Relaxed structures from a DFT study of a Si vacancy near the interface of pseudomorphic Si0.5Ge0.5 on Si(001)

They can include metastable forms and reference structures, such as a clean host or a free molecule. Learned potentials proposed many of the starting structures, and made any amorphous part.

A periodic cell (Ge120Si359), relaxed in HSE06:
479
Lattice="12.174 12.174 0 -12.174 12.174 0 0 0 33.1968" pbc="T T T"
Si -0.583 1.822 0.676
Ge -1.832 5.471 0.669
Ge 1.831 6.669 0.716
Si -6.712 7.967 0.689
Si 5.464 7.97 0.686
Ge -3.06 9.161 0.703
Ge 9.115 9.167 0.703
Ge 0.625 10.31 0.698
Si -7.908 11.574 0.727
Si 4.268 11.575 0.726
Ge -4.267 12.77 0.692
Ge 7.908 12.773 0.692
Si -0.584 13.992 0.675
Si -9.133 15.196 0.734
Si 3.045 15.195 0.733
Si -5.504 16.442 0.671
Si 6.67 16.438 0.672
Ge -1.831 17.647 0.668
Ge 1.834 18.844 0.717
Ge 0.627 22.487 0.702
Ge 0.025 0.025 2.113
Ge -1.18 3.629 2.104
Si 2.408 4.815 2.113
Ge -6.104 6.109 2.052
Ge 6.071 6.114 2.05
Ge -2.389 7.316 2.133
Si 1.224 8.496 2.122
Si -7.283 9.765 2.095
Si 4.895 9.767 2.093
Si -3.697 10.96 2.127
Si 8.477 10.966 2.129
Ge 0.026 12.194 2.111
Si -8.526 13.381 2.112
Si 3.655 13.382 2.113
Ge -4.928 14.628 2.108
Ge 7.248 14.628 2.113
Ge -1.178 15.803 2.099
Si 2.415 16.99 2.112
Ge -2.389 19.496 2.13
Si 1.229 20.672 2.124
Si 0.624 4.258 3.526
Ge 4.225 5.478 3.497
Ge -4.279 6.725 3.527
Si -0.536 7.874 3.52
Ge -9.118 9.152 3.51
Ge 3.056 9.152 3.499
Si -5.495 10.361 3.509
Si 6.678 10.371 3.512
Ge -1.856 11.552 3.507
Ge 10.317 11.565 3.51
Si -10.312 12.79 3.52
Si 1.866 12.789 3.512
Si -6.736 13.963 3.516
Si 5.443 13.965 3.523
Ge -3.05 15.218 3.52
Ge 9.125 15.218 3.529
Si 0.628 16.434 3.519
Ge 4.228 17.65 3.505
Ge -4.28 18.911 3.525
Si -0.536 20.058 3.518
Si 0.024 6.063 4.896
Si 3.638 7.311 4.894
Si -4.896 8.559 4.891
Si 7.28 8.573 4.894
Ge -1.179 9.695 4.906
Si -9.71 11.005 4.909
Si 2.473 11.005 4.898
Si -6.099 12.169 4.894
Si 6.078 12.175 4.907
Ge 1.227 14.603 4.938
Ge -7.319 15.793 4.939
Ge 4.864 15.794 4.949
Si 0.027 18.244 4.883
Si 3.647 19.484 4.903
Ge -1.177 21.884 4.902
Ge 1.218 2.428 4.951
Ge -3.679 4.874 4.975
Ge -2.451 13.383 4.986
Ge 9.72 13.388 5.003
Ge -3.681 17.053 4.959
Ge 1.846 6.66 6.319
Ge -6.701 7.906 6.297
Ge 5.46 7.918 6.28
Ge -3.057 9.075 6.312
Ge 0.657 10.411 6.326
Si -7.909 11.595 6.278
Si 4.262 11.602 6.283
Si -4.332 12.787 6.317
Si 7.842 12.796 6.34
Si -5.495 16.398 6.344
Ge -1.779 17.658 6.337
Ge 1.843 18.841 6.314
Ge -3.052 21.28 6.312
Ge 0.644 22.596 6.344
Si -0.601 1.814 6.39
Si 3.034 3.059 6.368
Ge -1.778 5.474 6.36
Si -0.595 13.986 6.365
Si 3.037 15.23 6.367
Si 6.684 16.395 6.368
Si -1.18 3.623 7.742
Ge 1.208 8.523 7.747
Ge -7.325 9.781 7.71
Ge 4.844 9.784 7.71
Ge -3.633 10.974 7.7
Ge 8.549 10.992 7.731
Ge -8.522 13.388 7.739
Si -4.914 14.59 7.697
Si 7.255 14.591 7.733
Si -1.182 15.8 7.704
Si 2.468 17.028 7.742
Ge -6.107 18.238 7.731
Si -2.449 19.47 7.736
Ge 1.2 20.698 7.75
Si 0.006 0.037 7.801
Si 2.469 4.85 7.757
Si -2.457 7.278 7.766
Si 0.019 12.205 7.765
Ge 3.649 13.392 7.754
Ge 6.081 18.231 7.767
Si -4.254 6.703 9.14
Si -1.784 11.515 9.089
Si -6.689 14.045 9.127
Ge -3.046 15.19 9.051
Ge 9.127 15.189 9.096
Ge 0.63 16.41 9.137
Si -4.264 18.903 9.073
Ge 0.638 4.238 9.173
Si 4.255 5.449 9.159
Ge -0.647 7.902 9.189
Ge -9.141 9.154 9.196
Ge 3.033 9.154 9.203
Ge -5.469 10.378 9.156
Ge 6.697 10.374 9.159
Si 10.38 11.54 9.158
Si -10.35 12.797 9.17
Si 1.807 12.792 9.168
Si 5.473 14.043 9.162
Si 4.239 17.617 9.16
Ge -0.657 20.069 9.191
Ge -3.667 17.086 10.437
Ge -3.667 4.875 10.533
Ge -2.419 13.317 10.472
Si -7.319 15.811 10.527
Si 1.289 2.417 10.588
Si 0.038 6.078 10.573
Ge 3.673 7.26 10.604
Ge -4.865 8.512 10.584
Ge 7.318 8.497 10.565
Si -1.266 9.757 10.553
Si -9.76 11.01 10.551
Si 2.389 11.006 10.556
Ge 6.107 12.24 10.588
Ge -6.056 12.264 10.569
Ge 9.745 13.352 10.568
Si 1.246 14.599 10.564
Si 4.81 15.816 10.551
Si 0.026 18.226 10.556
Ge 3.645 19.428 10.597
Si -1.258 21.916 10.574
Ge -0.618 13.994 11.936
Ge -5.452 16.386 11.916
Ge -1.834 17.625 11.913
Ge 0.596 22.541 11.947
Ge -0.554 1.814 11.981
Ge -1.807 5.507 11.958
Si 1.82 6.646 11.982
Si -6.696 7.883 11.98
Si 5.521 7.859 11.991
Si -3.052 9.22 11.977
Si 9.127 9.152 11.979
Ge 0.556 10.391 11.957
Ge -7.934 11.626 11.959
Ge 4.216 11.597 11.966
Si -4.196 12.829 11.968
Si 7.941 12.779 12.024
Si -9.086 15.236 11.967
Si 3.017 15.215 11.969
Ge 6.651 16.388 11.965
Si 1.793 18.789 11.976
Ge 1.199 8.503 13.347
Ge -7.282 9.738 13.347
Ge 4.903 9.71 13.347
Si -4.411 14.738 13.309
Ge 1.21 20.647 13.346
Ge -1.212 3.666 13.417
Si 2.449 4.858 13.372
Ge -2.514 7.361 13.371
Si -3.609 11.047 13.363
Si 8.59 10.963 13.366
Si -12.125 12.175 13.397
Si -0.063 12.203 13.395
Si 3.632 13.427 13.362
Si -8.364 13.495 13.362
Si 7.331 14.587 13.384
Ge -1.697 15.667 13.367
Si 2.26 16.959 13.375
Ge -6.068 18.201 13.421
Ge 5.988 18.228 13.421
Ge -2.488 19.451 13.372
Ge -10.245 12.842 14.737
Ge 1.8 12.801 14.748
Ge -6.41 14.107 14.739
Si 0.344 16.348 14.724
Si 0.636 4.317 14.764
Si 4.239 5.444 14.798
Si -4.311 6.662 14.79
Ge -0.683 8.052 14.812
Ge 3.062 9.076 14.796
Ge 6.784 10.281 14.781
Ge -5.43 10.408 14.77
Si 10.398 11.562 14.758
Si -1.91 11.83 14.793
Ge 5.483 13.966 14.78
Si 9.099 15.239 14.781
Si 4.107 17.576 14.788
Si -4.168 18.557 14.826
Ge -0.643 20.097 14.807
Ge 3.062 21.249 14.792
Ge 1.237 2.497 16.19
Si -3.672 4.869 16.162
Ge -0.01 6.136 16.186
Si 3.665 7.243 16.193
Ge 7.379 8.328 16.184
Ge -4.867 8.509 16.187
Si -1.291 9.951 16.183
Ge -9.715 10.967 16.197
Ge 2.432 10.956 16.197
Si 6.103 12.117 16.191
Si -6.044 12.226 16.191
Ge 9.733 13.39 16.156
Ge -2.597 13.841 16.212
Ge 1.154 14.647 16.19
Si -7.247 15.845 16.175
Si 4.843 15.821 16.171
Si -3.52 16.638 16.239
Ge -0.036 18.197 16.19
Si 3.635 19.405 16.191
Si -1.222 21.951 16.185
Si 6.675 16.441 17.525
Si -0.608 1.838 17.567
Si -1.861 5.473 17.55
Si 1.848 6.708 17.578
Si -6.73 7.89 17.555
Si 5.474 7.864 17.563
Si -3.028 9.176 17.567
Si 0.56 10.381 17.568
Si -7.862 11.598 17.558
Si 4.288 11.558 17.571
Si -4.281 12.828 17.606
Si 7.893 12.762 17.559
Si -0.654 14.043 17.621
Si -9.062 15.232 17.558
Si 3.044 15.23 17.556
Si -5.448 16.41 17.579
Si -1.856 17.586 17.609
Si 1.824 18.844 17.567
Si -3.007 21.286 17.568
Si 0.589 22.532 17.562
Si -0.007 0.008 18.923
Si -1.228 3.659 18.917
Si 2.459 4.871 18.921
Si -2.427 7.321 18.903
Si 1.204 8.54 18.911
Si -7.301 9.742 18.903
Si 4.878 9.717 18.91
Si 8.514 10.938 18.915
Si -3.651 10.981 18.934
Si -0.029 12.192 18.94
Si -8.51 13.4 18.93
Si 3.649 13.393 18.91
Si 7.29 14.611 18.895
Si 2.444 17.039 18.94
Si -6.065 18.245 18.936
Si 6.087 18.257 18.916
Si -2.43 19.459 18.93
Si 1.208 20.69 18.905
Si -4.913 14.607 18.988
Si -1.197 15.836 19.014
Si 0.614 4.26 20.266
Si 4.273 5.472 20.293
Si -4.257 6.708 20.265
Si -0.606 7.909 20.279
Si -9.135 9.139 20.262
Si 3.039 9.138 20.269
Si 6.693 10.335 20.28
Si -5.483 10.35 20.279
Si -1.835 11.57 20.307
Si 10.339 11.562 20.275
Si -10.348 12.786 20.275
Si 1.821 12.793 20.277
Si -6.723 14 20.336
Si 5.473 14.008 20.272
Si -3.057 15.216 20.318
Si 9.116 15.217 20.268
Si 0.637 16.444 20.332
Si 4.27 17.654 20.289
Si -4.256 18.874 20.298
Si -0.601 20.071 20.284
Si 1.213 2.436 21.635
Si -3.652 4.876 21.626
Si 0.007 6.083 21.634
Si 3.652 7.31 21.633
Si -4.868 8.525 21.637
Si -1.219 9.733 21.644
Si -9.744 10.957 21.634
Si 2.433 10.962 21.633
Si 6.082 12.174 21.627
Si 9.727 13.391 21.631
Si 4.873 15.827 21.646
Si 3.655 19.49 21.633
Si -1.221 21.907 21.633
Si 7.303 8.523 21.653
Si -6.097 12.162 21.659
Si -2.444 13.391 21.669
Si 1.229 14.604 21.663
Si -7.317 15.833 21.675
Si -3.655 17.049 21.664
Si 0.014 18.27 21.669
Si -0.617 1.827 22.991
Si 3.026 3.047 23.013
Si -1.824 5.476 22.99
Si 1.828 6.696 22.997
Si -6.695 7.917 22.996
Si 5.473 7.915 23.003
Si -3.044 9.127 23.003
Si 0.609 10.349 22.998
Si -7.924 11.558 23.008
Si 4.259 11.57 22.994
Si -4.27 12.775 23.017
Si 7.906 12.781 22.994
Si -0.607 14 23.013
Si 3.053 15.218 23.013
Si -5.482 16.44 23.02
Si 6.702 16.44 22.997
Si -1.822 17.656 23.014
Si 1.84 18.883 23.012
Si -3.041 21.304 23.004
Si 0.604 22.522 22.994
Si -1.22 3.652 24.355
Si 2.427 4.875 24.367
Si -6.087 6.089 24.357
Si 6.081 6.093 24.37
Si -2.434 7.299 24.357
Si 1.217 8.523 24.357
Si -7.308 9.736 24.363
Si 4.867 9.744 24.356
Si -3.654 10.95 24.369
Si 8.52 10.958 24.358
Si 0 12.171 24.365
Si 12.168 12.176 24.353
Si -8.529 13.391 24.361
Si 3.658 13.39 24.364
Si -4.872 14.607 24.37
Si 7.306 14.609 24.355
Si -1.215 15.828 24.37
Si 2.44 17.048 24.364
Si -2.434 19.481 24.369
Si 1.218 20.705 24.365
Si -3.043 3.041 25.717
Si 0.6 4.267 25.721
Si 4.255 5.478 25.724
Si -4.26 6.693 25.718
Si -0.61 7.915 25.718
Si -9.132 9.133 25.724
Si 3.042 9.133 25.715
Si -5.482 10.343 25.723
Si 6.694 10.347 25.716
Si -1.827 11.563 25.725
Si 10.345 11.568 25.718
Si -10.355 12.786 25.717
Si 1.828 12.785 25.719
Si -6.702 13.999 25.721
Si 5.484 14 25.718
Si -3.043 15.215 25.726
Si 0.612 16.442 25.724
Si 4.265 17.652 25.721
Si -4.262 18.871 25.726
Si -0.608 20.092 25.726
Si 1.215 2.441 27.077
Si -3.653 4.865 27.078
Si -0.005 6.092 27.083
Si 3.646 7.306 27.076
Si -4.871 8.517 27.079
Si 7.302 8.523 27.08
Si -1.22 9.738 27.083
Si -9.741 10.963 27.076
Si 2.435 10.959 27.074
Si -6.091 12.172 27.077
Si 6.088 12.173 27.076
Si -2.434 13.39 27.085
Si 9.74 13.392 27.081
Si 1.22 14.614 27.078
Si -7.306 15.825 27.081
Si 4.874 15.824 27.078
Si -3.653 17.041 27.083
Si 0 18.266 27.085
Si 3.648 19.477 27.077
Si -1.22 21.918 27.082
Si -0.606 1.829 28.438
Si 3.042 3.047 28.438
Si -1.83 5.478 28.441
Si 1.823 6.702 28.44
Si -6.699 7.905 28.433
Si 5.473 7.908 28.432
Si -3.05 9.131 28.442
Si 9.125 9.134 28.442
Si 0.611 10.353 28.434
Si -7.916 11.568 28.436
Si 4.26 11.566 28.433
Si -4.267 12.782 28.438
Si 7.91 12.782 28.437
Si -0.603 14.002 28.439
Si 3.047 15.22 28.438
Si -5.48 16.429 28.442
Si 6.697 16.428 28.441
Si -1.827 17.652 28.442
Si 1.827 18.874 28.443
Si 0.611 22.529 28.435
Si -1.215 3.652 29.799
Si 2.438 4.876 29.797
Si 6.079 6.082 29.795
Si -2.447 7.302 29.798
Si 1.217 8.532 29.796
Si -7.307 9.734 29.784
Si 4.868 9.735 29.784
Si -3.657 10.96 29.8
Si 8.519 10.962 29.801
Si -12.162 12.18 29.798
Si 0.012 12.178 29.798
Si -8.525 13.394 29.796
Si 3.651 13.391 29.794
Si -4.876 14.602 29.805
Si 7.3 14.601 29.804
Si -1.213 15.825 29.801
Si 2.44 17.047 29.798
Si 6.079 18.254 29.796
Si -2.444 19.478 29.797
Si 1.218 20.707 29.796
Si -0.615 7.918 31.142
Si -5.492 10.348 31.15
Si 6.684 10.349 31.149
Si -1.82 11.574 31.145
Si 10.356 11.575 31.147
Si -0.613 20.094 31.143
Si 0.619 4.255 31.153
Si 4.259 5.48 31.168
Si -4.278 6.694 31.157
Si -9.125 9.134 31.155
Si 3.049 9.134 31.154
Si -10.337 12.781 31.169
Si 1.838 12.78 31.168
Si -6.71 14.003 31.166
Si 5.465 14.001 31.163
Si -3.043 15.21 31.155
Si 9.131 15.21 31.155
Si 0.621 16.427 31.155
Si 4.261 17.652 31.169
Si -4.276 18.87 31.155
Si 1.237 2.437 32.529
Si -3.691 4.853 32.502
Si 0.004 6.091 32.482
Si 3.668 7.32 32.518
Si -4.898 8.522 32.509
Si 7.278 8.524 32.508
Si -1.221 9.746 32.492
Si -9.7 10.959 32.526
Si 2.475 10.958 32.526
Si -6.12 12.164 32.511
Si 6.056 12.165 32.511
Si -2.406 13.395 32.516
Si 9.769 13.396 32.517
Si 1.238 14.608 32.531
Si -7.331 15.822 32.536
Si 4.845 15.819 32.535
Si -3.69 17.028 32.5
Si 0.006 18.265 32.482
Si 3.669 19.493 32.518
Si -1.218 21.922 32.494

A periodic cell (Ge120Si359, charge -1, net moment 1 μB), relaxed in HSE06:
479
Lattice="12.174 12.174 0 -12.174 12.174 0 0 0 33.1968" pbc="T T T"
Si -0.583 1.821 0.678
Ge -1.831 5.471 0.67
Ge 1.832 6.669 0.717
Si -6.712 7.967 0.69
Si 5.464 7.97 0.687
Ge -3.06 9.162 0.705
Ge 9.114 9.167 0.705
Ge 0.625 10.311 0.699
Si -7.908 11.574 0.729
Si 4.267 11.575 0.727
Ge -4.268 12.771 0.693
Ge 7.907 12.773 0.693
Si -0.584 13.993 0.676
Si -9.132 15.195 0.735
Si 3.044 15.197 0.735
Si -5.503 16.441 0.672
Si 6.67 16.439 0.673
Ge -1.831 17.648 0.669
Ge 1.833 18.845 0.718
Ge 0.627 22.488 0.703
Ge 0.026 0.026 2.115
Ge -1.178 3.629 2.105
Si 2.41 4.815 2.114
Ge -6.104 6.109 2.054
Ge 6.072 6.114 2.052
Ge -2.389 7.316 2.135
Si 1.225 8.496 2.123
Si -7.283 9.765 2.098
Si 4.895 9.767 2.094
Si -3.698 10.961 2.128
Si 8.477 10.967 2.13
Ge 0.025 12.195 2.112
Si -8.525 13.381 2.115
Si 3.654 13.383 2.114
Ge -4.928 14.628 2.111
Ge 7.247 14.629 2.114
Ge -1.178 15.804 2.101
Si 2.414 16.991 2.115
Ge -2.388 19.496 2.132
Si 1.229 20.673 2.127
Si 0.626 4.257 3.528
Ge 4.227 5.477 3.5
Ge -4.279 6.725 3.53
Si -0.535 7.875 3.523
Ge -9.117 9.153 3.514
Ge 3.056 9.153 3.502
Si -5.495 10.362 3.512
Si 6.678 10.371 3.513
Ge -1.857 11.553 3.509
Ge 10.317 11.565 3.512
Si -10.31 12.79 3.524
Si 1.865 12.79 3.514
Si -6.734 13.963 3.52
Si 5.441 13.966 3.524
Ge -3.049 15.218 3.524
Ge 9.125 15.218 3.53
Si 0.628 16.435 3.522
Ge 4.228 17.652 3.509
Ge -4.278 18.91 3.527
Si -0.536 20.058 3.521
Si 0.027 6.063 4.897
Si 3.64 7.31 4.896
Si -4.896 8.559 4.894
Si 7.282 8.573 4.895
Ge -1.18 9.696 4.907
Si -9.707 11.006 4.915
Si 2.472 11.006 4.9
Si -6.098 12.169 4.899
Si 6.077 12.176 4.908
Ge 1.225 14.603 4.943
Ge -7.315 15.793 4.943
Si 0.027 18.244 4.888
Si 3.646 19.485 4.91
Ge -1.176 21.884 4.906
Ge 1.223 2.429 4.954
Ge -3.679 4.873 4.977
Ge -2.452 13.384 4.991
Ge 9.721 13.39 5.005
Ge 4.861 15.793 4.952
Ge -3.679 17.053 4.964
Ge 1.85 6.658 6.322
Ge -6.701 7.909 6.304
Ge 5.463 7.917 6.282
Ge -3.057 9.076 6.315
Ge 0.655 10.413 6.327
Si -7.906 11.596 6.286
Si 4.261 11.604 6.285
Si -4.33 12.788 6.324
Si 7.841 12.797 6.341
Ge -1.778 17.658 6.344
Ge 1.842 18.841 6.322
Ge -3.051 21.281 6.315
Ge 0.646 22.596 6.348
Si -0.598 1.815 6.39
Si 3.039 3.058 6.375
Ge -1.776 5.474 6.36
Si -0.597 13.987 6.371
Si 3.033 15.231 6.373
Si -5.491 16.396 6.351
Si 6.683 16.395 6.368
Si -1.176 3.624 7.744
Ge 1.206 8.522 7.745
Ge -7.32 9.784 7.721
Ge 4.847 9.785 7.707
Ge -3.632 10.973 7.706
Ge 8.55 10.995 7.732
Si -4.909 14.59 7.707
Si 7.254 14.592 7.735
Si -1.184 15.799 7.714
Ge -6.103 18.238 7.735
Si -2.45 19.471 7.742
Si 0.011 0.042 7.801
Si 2.477 4.849 7.764
Si -2.456 7.276 7.766
Si 0.017 12.204 7.769
Ge -8.511 13.391 7.752
Ge 3.645 13.392 7.759
Si 2.46 17.026 7.753
Ge 6.078 18.228 7.768
Ge 1.199 20.699 7.758
Si -4.255 6.698 9.137
Si -1.784 11.513 9.097
Si -6.678 14.046 9.146
Ge -3.044 15.19 9.067
Ge 9.128 15.19 9.094
Si -4.262 18.903 9.08
Ge 0.644 4.235 9.176
Si 4.264 5.445 9.167
Ge -0.646 7.898 9.189
Ge -9.139 9.154 9.203
Ge 3.035 9.154 9.196
Ge -5.465 10.383 9.17
Ge 6.697 10.377 9.159
Si 10.384 11.546 9.155
Si -10.345 12.797 9.174
Si 1.802 12.794 9.175
Si 5.471 14.045 9.164
Ge 0.622 16.409 9.155
Si 4.236 17.617 9.164
Ge -0.659 20.069 9.199
Ge -3.668 4.872 10.532
Ge -2.415 13.313 10.486
Si -7.299 15.816 10.548
Ge -3.667 17.09 10.451
Si 1.299 2.417 10.594
Si 0.04 6.075 10.574
Ge 3.672 7.264 10.598
Ge -4.865 8.502 10.583
Ge 7.318 8.504 10.566
Si -1.263 9.75 10.554
Si -9.753 11.014 10.557
Si 2.391 11.002 10.551
Ge 6.106 12.243 10.589
Ge -6.035 12.269 10.595
Ge 9.749 13.357 10.567
Si 1.231 14.591 10.582
Si 4.804 15.816 10.556
Si 0.011 18.226 10.574
Ge 3.641 19.425 10.604
Si -1.255 21.927 10.571
Ge -1.843 17.623 11.941
Ge 0.6 22.542 11.948
Ge -0.549 1.812 11.982
Ge -1.806 5.499 11.957
Si 1.826 6.639 11.98
Si -6.697 7.882 11.981
Si 5.513 7.87 11.987
Si -3.053 9.205 11.973
Si 9.13 9.17 11.976
Ge 0.566 10.379 11.952
Ge -7.925 11.628 11.967
Ge 4.211 11.603 11.963
Si -4.174 12.833 12.005
Si 7.942 12.791 12.022
Ge -0.627 13.987 11.967
Si -9.073 15.232 11.974
Si 3.008 15.218 11.974
Ge -5.433 16.385 11.951
Ge 6.647 16.391 11.965
Si 1.786 18.788 11.982
Ge 1.204 8.49 13.345
Ge 4.9 9.722 13.346
Ge -1.208 3.66 13.418
Si 2.456 4.853 13.373
Ge -2.51 7.347 13.372
Ge -7.277 9.737 13.351
Si -3.586 11.019 13.369
Si 8.588 10.98 13.365
Si -12.118 12.175 13.4
Si -0.063 12.169 13.399
Si 3.625 13.43 13.363
Si -8.341 13.498 13.376
Si 7.328 14.594 13.385
Si -4.359 14.752 13.36
Ge -1.733 15.656 13.401
Si 2.241 16.955 13.385
Ge -6.071 18.229 13.421
Ge 5.982 18.228 13.425
Ge -2.5 19.478 13.371
Ge 1.208 20.649 13.35
Ge -10.231 12.834 14.738
Ge 1.794 12.797 14.746
Si 0.322 16.341 14.739
Si 0.648 4.292 14.764
Si 4.244 5.448 14.797
Si -4.313 6.658 14.791
Ge -0.663 7.992 14.814
Ge 3.062 9.076 14.796
Ge 6.765 10.343 14.779
Ge -5.422 10.406 14.769
Si 10.4 11.567 14.758
Si -1.871 11.712 14.82
Ge 5.472 13.991 14.779
Ge -6.383 14.112 14.758
Si 9.099 15.239 14.781
Si 4.094 17.582 14.789
Si -4.212 18.693 14.843
Ge -0.649 20.102 14.806
Ge 3.063 21.249 14.792
Ge -2.573 13.742 16.074
Si -3.576 16.794 16.149
Ge 1.248 2.481 16.192
Si -3.674 4.866 16.164
Ge 0.004 6.096 16.19
Si 3.667 7.245 16.195
Ge 7.348 8.422 16.183
Ge -4.866 8.505 16.189
Si -1.263 9.866 16.18
Ge -9.707 10.964 16.2
Ge 2.428 10.955 16.198
Si -6.02 12.221 16.202
Si 6.088 12.156 16.193
Ge 9.734 13.392 16.158
Ge 1.132 14.63 16.198
Si 4.829 15.833 16.173
Si -7.236 15.856 16.18
Ge -0.054 18.201 16.194
Si 3.628 19.407 16.193
Si -1.224 21.956 16.187
Si 6.669 16.443 17.525
Si -0.604 1.835 17.568
Si -1.86 5.463 17.553
Si 1.853 6.7 17.58
Si -6.732 7.889 17.554
Si 5.47 7.882 17.568
Si -3.023 9.157 17.571
Si 0.564 10.363 17.573
Si -7.85 11.596 17.555
Si 4.282 11.566 17.572
Si -4.218 12.806 17.573
Si 7.891 12.771 17.561
Si -0.701 13.988 17.582
Si -9.053 15.232 17.556
Si 3.029 15.228 17.551
Si -5.429 16.452 17.555
Si -1.902 17.605 17.582
Si 1.813 18.845 17.563
Si -3.013 21.304 17.572
Si 0.591 22.533 17.561
Si -0.003 0.007 18.924
Si -1.228 3.653 18.921
Si 2.464 4.867 18.924
Si -2.428 7.309 18.908
Si 1.209 8.531 18.915
Si -7.299 9.741 18.904
Si 4.87 9.726 18.915
Si -3.653 10.97 18.93
Si 8.515 10.95 18.92
Si -0.027 12.187 18.933
Si -8.499 13.399 18.925
Si 3.641 13.397 18.911
Si -4.883 14.609 18.929
Si 7.287 14.617 18.898
Si 2.431 17.038 18.934
Si -6.073 18.251 18.933
Si 6.082 18.256 18.916
Si -2.43 19.468 18.926
Si 1.204 20.691 18.905
Si -1.226 15.82 18.952
Si 0.616 4.259 20.266
Si 4.274 5.479 20.296
Si -4.26 6.702 20.268
Si -0.606 7.904 20.28
Si -9.136 9.138 20.259
Si 3.037 9.138 20.277
Si -5.478 10.341 20.278
Si 6.692 10.339 20.281
Si -1.834 11.562 20.3
Si 10.341 11.568 20.279
Si -10.341 12.788 20.27
Si 1.816 12.786 20.276
Si -6.692 14.007 20.301
Si 5.468 14.008 20.271
Si -3.059 15.216 20.296
Si 9.115 15.217 20.271
Si 0.604 16.433 20.294
Si 4.261 17.651 20.284
Si -4.258 18.88 20.291
Si -0.607 20.079 20.283
Si 1.216 2.435 21.633
Si -3.655 4.874 21.63
Si 0.007 6.08 21.636
Si 3.65 7.311 21.64
Si -4.871 8.519 21.64
Si -1.22 9.731 21.643
Si -9.742 10.958 21.631
Si 2.431 10.963 21.638
Si -6.09 12.167 21.641
Si 6.08 12.176 21.628
Si 9.728 13.393 21.636
Si 1.216 14.607 21.645
Si 4.868 15.827 21.643
Si -3.655 17.048 21.649
Si 0.005 18.262 21.65
Si 3.651 19.488 21.629
Si -1.22 21.912 21.635
Si 7.303 8.524 21.651
Si -2.445 13.391 21.652
Si -7.306 15.829 21.658
Si -0.614 1.828 22.991
Si 3.036 3.046 23.003
Si -1.825 5.475 22.992
Si 1.827 6.697 23
Si -6.698 7.913 22.996
Si 5.474 7.917 23.004
Si -3.045 9.124 23.002
Si 9.132 9.133 23.003
Si 0.606 10.347 22.999
Si -7.917 11.563 22.996
Si 4.258 11.569 22.996
Si -4.267 12.776 23.007
Si 7.905 12.781 22.995
Si -0.613 14 23.003
Si 3.042 15.218 23.002
Si -5.478 16.44 23.011
Si 6.697 16.438 22.997
Si -1.826 17.654 23.004
Si 1.83 18.877 23
Si 0.606 22.526 22.994
Si -0.005 0.004 24.354
Si -1.219 3.652 24.355
Si 2.431 4.872 24.361
Si 6.083 6.091 24.366
Si -2.435 7.299 24.358
Si 1.214 8.523 24.359
Si -7.307 9.738 24.356
Si 4.867 9.744 24.358
Si -3.655 10.951 24.363
Si 8.519 10.959 24.359
Si -0.004 12.173 24.36
Si -8.526 13.391 24.355
Si 3.652 13.393 24.358
Si -4.871 14.607 24.362
Si 7.304 14.609 24.355
Si -1.218 15.828 24.362
Si 2.436 17.047 24.358
Si 6.084 18.261 24.358
Si -2.434 19.48 24.363
Si 1.215 20.701 24.357
Si 0.604 4.266 25.719
Si 4.257 5.478 25.721
Si -4.262 6.692 25.718
Si -0.612 7.915 25.72
Si -9.133 9.133 25.716
Si 3.041 9.133 25.716
Si -5.483 10.343 25.718
Si 6.693 10.347 25.718
Si -1.83 11.564 25.722
Si 10.345 11.569 25.718
Si -10.352 12.787 25.715
Si 1.824 12.786 25.716
Si -6.7 13.999 25.716
Si 5.478 14 25.716
Si -3.044 15.215 25.721
Si 9.13 15.215 25.716
Si 0.608 16.441 25.719
Si 4.26 17.65 25.719
Si -4.261 18.87 25.722
Si -0.609 20.092 25.721
Si 1.216 2.441 27.076
Si -3.654 4.865 27.078
Si -0.004 6.091 27.082
Si 3.647 7.305 27.075
Si -4.873 8.518 27.077
Si 7.302 8.522 27.079
Si -1.222 9.74 27.082
Si -9.741 10.961 27.071
Si 2.433 10.96 27.073
Si -6.091 12.172 27.074
Si 6.086 12.174 27.075
Si -2.436 13.39 27.083
Si 9.739 13.392 27.081
Si 1.218 14.615 27.076
Si -7.305 15.824 27.078
Si 4.871 15.824 27.077
Si -3.653 17.04 27.081
Si -0.001 18.266 27.081
Si 3.647 19.478 27.073
Si -1.221 21.918 27.08
Si -0.606 1.829 28.438
Si 3.043 3.047 28.437
Si -1.83 5.477 28.44
Si 1.824 6.702 28.44
Si -6.701 7.906 28.431
Si 5.474 7.907 28.432
Si -3.051 9.132 28.441
Si 9.125 9.134 28.441
Si 0.61 10.354 28.433
Si -7.917 11.567 28.433
Si 4.258 11.567 28.432
Si -4.268 12.782 28.436
Si 7.908 12.783 28.436
Si -0.605 14.002 28.437
Si 3.045 15.22 28.436
Si -5.479 16.429 28.441
Si 6.695 16.428 28.44
Si -1.827 17.652 28.44
Si 1.825 18.875 28.44
Si 0.611 22.529 28.433
Si -1.215 3.651 29.8
Si 2.439 4.876 29.797
Si 6.079 6.081 29.795
Si -2.447 7.302 29.797
Si 1.217 8.533 29.795
Si -7.307 9.734 29.783
Si 4.867 9.735 29.783
Si -3.658 10.961 29.799
Si 8.518 10.963 29.8
Si -12.162 12.18 29.797
Si 0.011 12.179 29.797
Si -8.525 13.393 29.794
Si 3.65 13.392 29.794
Si -4.876 14.602 29.804
Si 7.299 14.602 29.804
Si -1.214 15.825 29.8
Si 2.44 17.049 29.797
Si 6.079 18.255 29.794
Si -2.444 19.477 29.797
Si 1.218 20.707 29.794
Si -0.615 7.919 31.142
Si -5.493 10.348 31.15
Si 6.683 10.35 31.148
Si -1.82 11.574 31.145
Si 10.356 11.575 31.147
Si -0.614 20.094 31.143
Si 0.62 4.255 31.154
Si 4.259 5.48 31.169
Si -4.278 6.694 31.157
Si -9.125 9.135 31.154
Si 3.049 9.134 31.154
Si -10.337 12.781 31.169
Si 1.837 12.781 31.169
Si -6.71 14.002 31.165
Si 5.464 14.002 31.164
Si -3.043 15.211 31.154
Si 9.131 15.211 31.155
Si 0.62 16.429 31.155
Si 4.26 17.653 31.169
Si -4.276 18.87 31.155
Si 1.237 2.437 32.53
Si -3.691 4.853 32.502
Si 0.004 6.091 32.482
Si 3.668 7.32 32.519
Si -4.898 8.522 32.51
Si 7.278 8.524 32.508
Si -1.221 9.747 32.493
Si -9.7 10.959 32.526
Si 2.474 10.958 32.526
Si -6.121 12.164 32.512
Si 6.055 12.165 32.511
Si -2.407 13.395 32.516
Si 9.768 13.396 32.517
Si 1.238 14.61 32.531
Si -7.33 15.821 32.537
Si 4.844 15.82 32.535
Si -3.69 17.028 32.501
Si 0.006 18.266 32.483
Si 3.669 19.494 32.519
Si -1.219 21.923 32.495
